Relaxed structures: Pm-3m ScPd3(111) on P63/mmc Ti2AlC(0001)

4 cells of ScPd3(111) on 13 of Ti2AlC(0001), with [01-1] along [7-5-20]; the film is strained by −1.9% and −1.9% in the plane and +1.5% along its normal. The learned potential PET-MAD placed the film on the substrate, for up to three pairs of terminations. DFT then relaxed up to 6 Å on each side of the interface, with the rest of the substrate held and the rest of the film rigid, and the same atoms of each slab alone.

The interface (26 Al, 26 C, 72 Pd, 24 Sc and 52 Ti atoms), relaxed in r2SCAN+rVV10:
200
Lattice="-3.052 10.5724 0 -7.63 -7.9293 0 0 0 38.4" pbc="T T F"
Al -7.624 -6.169 6.543
Al -6.098 -3.526 6.543
Al -7.624 -0.883 6.543
Al -4.572 -0.883 6.543
Al -1.52 -0.883 6.543
Al -9.15 1.76 6.543
Al -6.098 1.76 6.543
Al -3.046 1.76 6.543
Al -7.624 4.403 6.543
Al -4.572 4.403 6.543
Al -1.52 4.403 6.543
Al -6.098 7.046 6.543
Al -3.046 7.046 6.543
Ti -7.629 -4.406 8.776
Ti -4.577 -4.406 8.776
Ti -9.155 -1.762 8.776
Ti -6.103 -1.763 8.776
Ti -3.051 -1.762 8.776
Ti -7.629 0.881 8.776
Ti -4.577 0.881 8.776
Ti -1.525 0.881 8.776
Ti -9.155 3.524 8.776
Ti -6.103 3.524 8.776
Ti -3.051 3.524 8.776
Ti -4.577 6.167 8.776
Ti -3.051 8.81 8.776
C -6.103 -5.287 9.94
C -7.629 -2.644 9.94
C -4.577 -2.644 9.94
C -9.155 -0.001 9.94
C -6.103 -0.001 9.94
C -3.051 -0.001 9.94
C -7.629 2.642 9.94
C -4.577 2.642 9.94
C -1.525 2.642 9.94
C -6.103 5.285 9.94
C -3.051 5.285 9.94
C -4.577 7.929 9.94
C -3.051 10.572 9.94
Ti -7.629 -6.168 11.086
Ti -6.103 -3.525 11.086
Ti -7.629 -0.882 11.086
Ti -4.577 -0.881 11.086
Ti -1.525 -0.881 11.086
Ti -9.155 1.762 11.086
Ti -6.103 1.762 11.086
Ti -3.051 1.762 11.086
Ti -7.629 4.405 11.086
Ti -4.577 4.405 11.086
Ti -1.525 4.405 11.086
Ti -6.103 7.048 11.086
Ti -3.051 7.048 11.086
Al -7.63 -4.405 13.335
Al -4.578 -4.405 13.335
Al -9.156 -1.762 13.335
Al -6.104 -1.762 13.335
Al -3.052 -1.762 13.335
Al -7.63 0.881 13.335
Al -4.578 0.881 13.335
Al -1.526 0.881 13.335
Al -9.156 3.524 13.335
Al -6.104 3.524 13.335
Al -3.052 3.524 13.335
Al -4.578 6.167 13.335
Al -3.052 8.81 13.335
Ti -7.637 -6.168 15.598
Ti -6.107 -3.53 15.59
Ti -7.636 -0.868 15.587
Ti -4.583 -0.887 15.594
Ti -1.533 -0.878 15.571
Ti -9.142 1.76 15.599
Ti -6.101 1.759 15.605
Ti -3.052 1.78 15.602
Ti -7.635 4.401 15.614
Ti -4.581 4.422 15.613
Ti -1.539 4.408 15.594
Ti -6.123 7.043 15.61
Ti -3.056 7.059 15.598
C -7.64 -2.64 16.729
C -6.096 0 16.742
C -3.054 0.009 16.717
C -4.599 7.947 16.731
C -3.057 10.565 16.719
C -6.119 -5.305 16.751
C -4.596 -2.653 16.765
C -9.153 0.012 16.757
C -7.625 2.631 16.764
C -4.562 2.649 16.758
C -1.532 2.648 16.77
C -6.116 5.294 16.789
C -3.064 5.313 16.758
Ti -7.621 -4.393 17.88
Ti -4.641 -4.414 17.929
Ti -9.148 -1.755 17.891
Ti -6.145 -1.761 17.875
Ti -3.066 -1.734 17.875
Ti -7.609 0.842 17.942
Ti -4.557 0.876 17.918
Ti -1.534 0.852 17.871
Ti -9.174 3.48 17.922
Ti -6.081 3.5 17.858
Ti -3.024 3.576 17.927
Ti -4.591 6.22 17.919
Ti -3.077 8.834 17.863
Pd -6.646 -3.507 20.133
Pd -7.515 -0.956 20.118
Pd -0.235 -0.213 20.122
Pd -2.945 0.368 20.134
Pd -5.958 -6.132 20.237
Pd -5.667 1.063 20.197
Pd -8.337 1.781 20.199
Pd -3.747 2.937 20.237
Pd -1.712 4.916 20.151
Pd -5.08 8.264 20.155
Pd -4.386 5.58 20.306
Pd -6.982 6.37 20.301
Sc -4.763 -1.581 20.557
Sc -1.023 2.363 20.56
Sc -2.499 7.618 20.557
Sc -6.385 3.705 20.671
Pd -7.479 -6.669 22.64
Pd -8.219 -4.014 22.638
Pd -6.352 -2.023 22.632
Pd -8.998 -1.407 22.631
Sc -1.756 -0.715 22.6
Pd -4.444 -0.037 22.634
Sc -7.134 0.601 22.632
Pd -9.786 1.277 22.638
Pd -2.544 1.905 22.64
Sc -5.565 -4.651 22.651
Pd -3.635 -2.683 22.662
Pd -5.204 2.56 22.685
Pd -7.905 3.248 22.675
Sc -3.266 4.535 22.658
Pd -5.948 5.246 22.703
Pd -4.048 7.193 22.657
Pd -7.104 -5.124 24.969
Pd -5.196 -3.141 24.969
Sc -7.867 -2.481 24.969
Pd -3.288 -1.159 24.969
Pd -5.959 -0.498 24.969
Pd -8.63 0.163 24.969
Pd -1.381 0.823 24.969
Sc -4.051 1.484 24.969
Pd -6.722 2.145 24.969
Sc -9.393 2.806 24.969
Pd -2.144 3.466 24.969
Pd -4.814 4.127 24.969
Pd -7.485 4.788 24.969
Pd -2.907 6.11 24.969
Sc -5.577 6.77 24.969
Pd -3.67 8.753 24.969
Pd -6.722 -3.582 27.293
Sc -4.814 -1.599 27.293
Pd -7.485 -0.939 27.293
Pd -2.907 0.383 27.293
Pd -5.577 1.044 27.293
Pd -8.248 1.704 27.293
Sc -1 2.365 27.293
Pd -3.67 3.026 27.293
Sc -6.34 3.687 27.293
Pd -9.011 4.347 27.293
Pd -1.762 5.008 27.293
Pd -4.433 5.669 27.293
Pd -7.104 6.33 27.293
Sc -2.525 7.651 27.293
Pd -5.196 8.312 27.293
Pd -3.288 10.294 27.293
Pd -7.489 -6.666 29.6
Sc -5.58 -4.684 29.619
Pd -8.252 -4.023 29.6
Pd -3.674 -2.701 29.6
Pd -6.343 -2.04 29.6
Pd -9.015 -1.379 29.6
Sc -1.765 -0.72 29.619
Pd -4.437 -0.058 29.6
Sc -7.106 0.602 29.619
Pd -9.778 1.264 29.6
Pd -2.528 1.925 29.6
Pd -5.2 2.585 29.6
Pd -7.869 3.246 29.6
Sc -3.291 4.566 29.619
Pd -5.963 5.228 29.6
Pd -4.054 7.211 29.6
Pd -7.091 -5.121 31.887
Pd -5.205 -3.158 31.885
Sc -7.873 -2.48 31.851
Pd -3.276 -1.157 31.887
Pd -5.973 -0.489 31.888
Pd -8.617 0.165 31.887
Pd -1.39 0.806 31.885
Sc -4.058 1.485 31.851
Pd -6.731 2.128 31.885
Sc -9.399 2.806 31.851
Pd -2.158 3.476 31.888
Pd -4.802 4.129 31.887
Pd -7.499 4.797 31.888
Pd -2.916 6.093 31.885
Sc -5.584 6.771 31.851
Pd -3.684 8.762 31.888

The strained slab of Pm-3m ScPd3(111) alone (72 Pd and 24 Sc atoms), relaxed in r2SCAN+rVV10:
96
Lattice="-3.052 10.5724 0 -7.63 -7.9293 0 0 0 25.6" pbc="T T F"
Pd -6.717 -3.576 7.027
Pd -7.487 -0.929 7.024
Pd -2.902 0.388 7.027
Pd -5.588 1.053 7.027
Pd -8.243 1.71 7.027
Pd -3.672 3.035 7.024
Pd -9.013 4.357 7.024
Pd -1.773 5.018 7.027
Pd -4.428 5.675 7.027
Pd -7.114 6.34 7.027
Pd -5.198 8.321 7.024
Pd -3.299 10.304 7.027
Sc -4.815 -1.583 7.104
Sc -1 2.381 7.104
Sc -6.341 3.703 7.104
Sc -2.526 7.667 7.104
Pd -7.489 -6.659 9.324
Sc -5.58 -4.679 9.308
Pd -8.251 -4.017 9.325
Pd -3.674 -2.695 9.324
Pd -6.341 -2.035 9.324
Pd -9.015 -1.373 9.324
Sc -1.765 -0.714 9.308
Pd -4.436 -0.052 9.325
Sc -7.106 0.608 9.308
Pd -9.777 1.269 9.325
Pd -2.526 1.93 9.324
Pd -5.2 2.592 9.324
Pd -7.867 3.252 9.324
Sc -3.291 4.572 9.308
Pd -5.962 5.234 9.325
Pd -4.052 7.216 9.324
Pd -7.107 -5.123 11.638
Pd -5.199 -3.141 11.638
Sc -7.87 -2.48 11.638
Pd -3.292 -1.158 11.638
Pd -5.962 -0.498 11.638
Pd -8.633 0.163 11.638
Pd -1.384 0.824 11.638
Sc -4.055 1.485 11.638
Pd -6.725 2.146 11.638
Sc -9.396 2.806 11.638
Pd -2.147 3.467 11.638
Pd -4.818 4.128 11.638
Pd -7.488 4.789 11.638
Pd -2.91 6.11 11.638
Sc -5.581 6.771 11.638
Pd -3.673 8.753 11.638
Pd -6.725 -3.581 13.962
Sc -4.818 -1.599 13.962
Pd -7.488 -0.938 13.962
Pd -2.91 0.383 13.962
Pd -5.581 1.044 13.962
Pd -8.251 1.705 13.962
Sc -1.003 2.366 13.962
Pd -3.673 3.027 13.962
Sc -6.344 3.687 13.962
Pd -9.014 4.348 13.962
Pd -1.766 5.009 13.962
Pd -4.436 5.67 13.962
Pd -7.107 6.33 13.962
Sc -2.529 7.652 13.962
Pd -5.199 8.313 13.962
Pd -3.292 10.295 13.962
Pd -7.492 -6.665 16.269
Sc -5.583 -4.684 16.288
Pd -8.255 -4.022 16.269
Pd -3.677 -2.7 16.269
Pd -6.346 -2.039 16.269
Pd -9.018 -1.379 16.269
Sc -1.768 -0.719 16.288
Pd -4.44 -0.057 16.269
Sc -7.109 0.602 16.288
Pd -9.781 1.264 16.269
Pd -2.531 1.926 16.269
Pd -5.203 2.586 16.269
Pd -7.872 3.247 16.269
Sc -3.294 4.567 16.288
Pd -5.966 5.229 16.269
Pd -4.057 7.212 16.269
Sc -7.876 -2.479 18.52
Sc -4.061 1.485 18.52
Sc -9.402 2.807 18.52
Sc -5.587 6.771 18.52
Pd -7.094 -5.121 18.556
Pd -5.208 -3.158 18.554
Pd -3.279 -1.156 18.556
Pd -5.976 -0.489 18.557
Pd -8.62 0.165 18.556
Pd -1.393 0.807 18.554
Pd -6.734 2.129 18.554
Pd -2.161 3.476 18.557
Pd -4.805 4.13 18.556
Pd -7.502 4.798 18.557
Pd -2.919 6.093 18.554
Pd -3.687 8.762 18.557

The interface (26 Al, 26 C, 72 Pd, 24 Sc and 52 Ti atoms), relaxed in r2SCAN+rVV10:
200
Lattice="-3.052 10.5724 0 -7.63 -7.9293 0 0 0 38.4" pbc="T T F"
Ti -7.629 -6.17 6.641
Ti -6.103 -3.527 6.641
Ti -7.629 -0.884 6.641
Ti -4.577 -0.884 6.641
Ti -1.525 -0.883 6.641
Ti -9.155 1.76 6.641
Ti -6.103 1.76 6.641
Ti -3.051 1.76 6.641
Ti -7.629 4.403 6.641
Ti -4.577 4.403 6.641
Ti -1.525 4.403 6.641
Ti -6.103 7.046 6.641
Ti -3.051 7.046 6.641
C -6.102 -5.289 7.791
C -7.628 -2.646 7.791
C -4.576 -2.646 7.791
C -9.154 -0.003 7.791
C -6.102 -0.003 7.791
C -3.05 -0.003 7.791
C -10.68 2.64 7.791
C -7.628 2.64 7.791
C -4.576 2.64 7.791
C -1.524 2.64 7.791
C -6.102 5.283 7.791
C -3.05 5.283 7.791
C -4.576 7.926 7.791
Ti -7.627 -4.408 8.939
Ti -4.575 -4.408 8.939
Ti -9.153 -1.765 8.939
Ti -6.101 -1.765 8.939
Ti -3.049 -1.765 8.939
Ti -7.627 0.878 8.939
Ti -4.575 0.878 8.939
Ti -1.523 0.878 8.939
Ti -9.153 3.522 8.939
Ti -6.101 3.522 8.939
Ti -3.049 3.522 8.939
Ti -4.575 6.165 8.939
Ti -3.049 8.808 8.939
Al -7.63 -6.167 11.198
Al -6.104 -3.524 11.198
Al -7.63 -0.881 11.198
Al -4.578 -0.881 11.198
Al -1.526 -0.881 11.198
Al -9.156 1.762 11.198
Al -6.104 1.762 11.198
Al -3.052 1.762 11.198
Al -7.63 4.405 11.198
Al -4.578 4.405 11.198
Al -1.526 4.405 11.198
Al -6.104 7.048 11.198
Al -3.052 7.048 11.198
Ti -3.052 -1.77 13.431
Ti -7.621 -4.413 13.48
Ti -4.578 -4.426 13.47
Ti -9.16 -1.758 13.476
Ti -6.117 -1.757 13.459
Ti -7.645 0.875 13.5
Ti -4.587 0.872 13.453
Ti -1.5 0.876 13.464
Ti -9.152 3.522 13.506
Ti -6.107 3.515 13.493
Ti -3.051 3.512 13.465
Ti -4.589 6.142 13.46
Ti -3.04 8.813 13.477
C -7.636 -2.638 14.6
C -4.58 -2.636 14.571
C -6.117 -0.018 14.618
C -3.042 -0.011 14.566
C -4.568 2.632 14.615
C -1.507 2.634 14.611
C -10.672 2.651 14.646
C -6.094 5.268 14.633
C -3.061 5.27 14.599
C -4.586 7.917 14.571
C -6.099 -5.286 14.651
C -9.163 -0.006 14.657
C -7.634 2.639 14.655
Ti -6.084 -3.486 15.731
Ti -4.549 -0.876 15.732
Ti -1.538 -0.905 15.725
Ti -3.024 1.725 15.713
Ti -1.538 4.404 15.746
Ti -3.097 7.026 15.731
Ti -6.125 7.063 15.719
Ti -7.627 -6.15 15.822
Ti -7.645 -0.909 15.816
Ti -6.085 1.731 15.751
Ti -9.173 1.762 15.824
Ti -7.611 4.419 15.806
Ti -4.549 4.384 15.805
Al -7.604 -3.398 17.987
Al -3.051 -1.796 17.957
Al -5.882 -1.38 18.04
Al -4.394 0.915 17.964
Al -2.532 3.047 18.03
Al -6.033 3.274 18.03
Al -5.005 6.13 18.013
Al -3.276 8.571 17.962
Al -4.781 -4.204 18.106
Al -1.268 0.526 18.124
Al -7.548 0.982 18.061
Al -9.005 3.596 18.128
Al -2.319 5.854 18.126
Pd -1.54 -1.315 20.044
Pd -3.361 -3.357 20.051
Pd -6.072 -2.829 20.064
Pd -2.398 1.361 20.126
Pd -4.967 2.019 20.13
Pd -7.62 2.583 20.095
Pd -3.714 6.68 20.098
Pd -7.27 -7.337 20.184
Pd -5.309 -5.435 20.192
Pd -8.642 -2.085 20.185
Pd -6.796 -0.134 20.151
Pd -3.081 4.027 20.182
Sc -8.021 -4.791 20.479
Sc -4.186 -0.722 20.492
Sc -9.431 0.596 20.472
Sc -5.71 4.649 20.531
Pd -2.999 -1.83 22.529
Pd -3.405 8.114 22.531
Pd -6.825 -5.811 22.58
Sc -4.908 -3.809 22.56
Pd -7.574 -3.163 22.557
Pd -5.7 -1.194 22.553
Pd -8.337 -0.515 22.564
Sc -1.14 0.166 22.578
Pd -3.802 0.834 22.56
Sc -6.45 1.471 22.571
Pd -9.113 2.154 22.551
Pd -1.905 2.805 22.567
Pd -4.543 3.461 22.569
Pd -7.224 4.107 22.585
Sc -2.615 5.471 22.581
Pd -5.283 6.143 22.558
Pd -6.449 -4.246 24.881
Pd -4.542 -2.264 24.881
Sc -7.213 -1.603 24.881
Pd -2.635 -0.282 24.881
Pd -5.305 0.379 24.881
Pd -7.975 1.04 24.881
Pd -0.727 1.701 24.881
Sc -3.398 2.361 24.881
Pd -6.068 3.022 24.881
Sc -8.739 3.683 24.881
Pd -1.49 4.344 24.881
Pd -4.16 5.004 24.881
Pd -6.831 5.665 24.881
Pd -2.253 6.987 24.881
Sc -4.923 7.648 24.881
Pd -3.016 9.63 24.881
Pd -7.213 -7.33 27.206
Pd -5.305 -5.348 27.206
Sc -7.975 -4.687 27.206
Pd -3.397 -3.365 27.206
Pd -6.068 -2.704 27.206
Pd -8.739 -2.044 27.206
Pd -1.49 -1.383 27.206
Sc -4.16 -0.722 27.206
Pd -6.831 -0.061 27.206
Sc -9.502 0.599 27.206
Pd -2.253 1.26 27.206
Pd -4.923 1.921 27.206
Pd -7.594 2.582 27.206
Pd -3.016 3.903 27.206
Sc -5.686 4.564 27.206
Pd -3.779 6.546 27.206
Pd -6.835 -5.788 29.513
Sc -4.926 -3.807 29.532
Pd -7.598 -3.145 29.513
Pd -3.02 -1.824 29.513
Pd -5.689 -1.162 29.512
Pd -8.361 -0.502 29.513
Sc -1.111 0.158 29.532
Pd -3.783 0.819 29.513
Sc -6.452 1.479 29.532
Pd -9.124 2.141 29.513
Pd -1.874 2.802 29.512
Pd -4.546 3.463 29.513
Pd -7.215 4.124 29.512
Sc -2.637 5.444 29.532
Pd -5.309 6.105 29.513
Pd -3.4 8.088 29.512
Pd -6.437 -4.244 31.8
Pd -4.551 -2.281 31.798
Sc -7.219 -1.603 31.764
Pd -2.622 -0.279 31.8
Pd -5.319 0.388 31.8
Pd -7.963 1.042 31.8
Pd -0.736 1.684 31.798
Sc -3.404 2.362 31.764
Pd -6.077 3.005 31.798
Sc -8.745 3.683 31.764
Pd -1.504 4.353 31.8
Pd -4.148 5.007 31.8
Pd -6.845 5.674 31.8
Pd -2.262 6.97 31.798
Sc -4.93 7.648 31.764
Pd -3.03 9.639 31.8
